Relaxed surfaces of Ni3AgPd4 (P4/mmm)

Miller indices refer to the conventional cell with roughly a = 2.8 Å, c = 14.5 Å. A slab's termination, or an adsorbate's site, needn't be the most stable one. Unless it was free, the lattice is the bulk crystal's, which may come from another functional.

A (001) slab (1 Ag, 3 Ni and 4 Pd atoms, net moment 4 μB), relaxed in r2SCAN with the first 3 atoms held:
8
Lattice="2.748 0 0 0 2.748 0 0 0 26.7908" pbc="T T F"
Ni 0 0 10.999
Pd 1.374 1.374 12.714
Ni 0 0 14.45
Ag 0 0 7.224
Pd 1.374 1.374 9.302
Pd 1.374 1.374 16.189
Ni 0 0 17.918
Pd 1.374 1.374 19.582

A (104) slab (5 Ag, 15 Ni and 20 Pd atoms, net moment 20.6 μB), relaxed in r2SCAN:
40
Lattice="2.748 0 0 0 18.1958 0 0 0 23.5186" pbc="T T F"
Pd 1.374 3.249 7.183
Ag 0 5.782 7.177
Ni 0 1.071 7.345
Pd 1.374 8.287 7.418
Pd 1.374 17.082 7.427
Pd 1.374 12.67 7.479
Ni 0 10.413 7.552
Ni 0 14.83 7.607
Pd 1.374 1.663 9.437
Ag 0 4.134 9.491
Ni 0 8.8 9.533
Ni 0 17.676 9.505
Pd 1.374 6.582 9.589
Ni 0 13.259 9.586
Pd 1.374 11.039 9.658
Pd 1.374 15.487 9.709
Pd 1.374 18.153 11.632
Ni 0 7.129 11.671
Pd 1.374 9.345 11.733
Ag 0 2.458 11.759
Ni 0 11.556 11.759
Pd 1.374 13.766 11.785
Ni 0 15.982 11.848
Pd 1.374 4.958 11.887
Pd 1.374 7.624 13.81
Ni 0 9.852 13.933
Pd 1.374 12.073 13.861
Pd 1.374 16.529 13.929
Ag 0 0.781 14.028
Ni 0 5.435 14.013
Ni 0 14.311 13.985
Pd 1.374 3.253 14.081
Ni 0 8.281 15.912
Pd 1.374 10.441 16.04
Ni 0 12.698 15.966
Pd 1.374 6.029 16.092
Pd 1.374 14.824 16.1
Ni 0 3.844 16.174
Pd 1.374 1.666 16.335
Ag 0 17.329 16.342

A (103) slab (10 Ag, 30 Ni and 40 Pd atoms, net moment 40.8 μB), relaxed in r2SCAN with the first 26 atoms held:
80
Lattice="2.748 0 0 0 33.3603 0 0 0 26.3446" pbc="T T F"
Ni 0 1.642 11.295
Ni 0 18.323 11.295
Pd 1.374 16.153 11.642
Pd 1.374 32.833 11.642
Ni 0 13.964 11.978
Ni 0 30.644 11.978
Pd 1.374 11.775 12.314
Pd 1.374 28.455 12.314
Ni 0 9.605 12.661
Ni 0 26.285 12.661
Pd 1.374 7.458 13.021
Pd 1.374 24.138 13.021
Ag 0 4.945 13.172
Ag 0 21.625 13.172
Pd 1.374 2.432 13.324
Pd 1.374 19.112 13.324
Ni 0 0.284 13.684
Ni 0 16.964 13.684
Pd 1.374 14.794 14.031
Pd 1.374 31.474 14.031
Ni 0 12.606 14.367
Ni 0 29.286 14.367
Pd 1.374 10.417 14.703
Pd 1.374 27.097 14.703
Ni 0 8.247 15.05
Ni 0 24.927 15.05
Ni 0 33.18 7.45
Pd 1.374 31.049 7.557
Pd 1.374 14.541 7.66
Ni 0 12.365 7.943
Ni 0 28.895 7.992
Pd 1.374 10.245 8.204
Pd 1.374 26.797 8.219
Ag 0 7.74 8.291
Ag 0 24.315 8.283
Pd 1.374 5.231 8.546
Pd 1.374 21.806 8.544
Ni 0 3.081 8.891
Ni 0 19.668 8.97
Pd 1.374 0.961 9.238
Pd 1.374 17.52 9.23
Ni 0 32.036 9.539
Ni 0 15.319 9.655
Pd 1.374 13.133 9.972
Pd 1.374 29.826 9.98
Ni 0 10.935 10.241
Ni 0 27.603 10.246
Pd 1.374 8.787 10.61
Pd 1.374 25.429 10.596
Ag 0 6.32 10.749
Ag 0 22.977 10.739
Pd 1.374 3.821 10.939
Pd 1.374 20.511 10.968
Pd 1.374 6.068 15.406
Pd 1.374 22.738 15.377
Ag 0 3.57 15.595
Ag 0 20.273 15.605
Pd 1.374 1.103 15.735
Pd 1.374 17.82 15.748
Ni 0 15.646 16.099
Ni 0 32.314 16.104
Pd 1.374 13.423 16.365
Pd 1.374 30.116 16.372
Ni 0 27.93 16.689
Ni 0 11.214 16.806
Pd 1.374 8.929 17.107
Pd 1.374 25.729 17.115
Ni 0 23.581 17.374
Ni 0 6.808 17.453
Pd 1.374 4.658 17.799
Pd 1.374 21.443 17.801
Ag 0 2.149 18.054
Pd 1.374 16.452 18.126
Ag 0 18.935 18.062
Pd 1.374 33.004 18.141
Ni 0 14.354 18.352
Ni 0 30.884 18.402
Pd 1.374 28.708 18.685
Pd 1.374 12.2 18.787
Ni 0 10.07 18.895
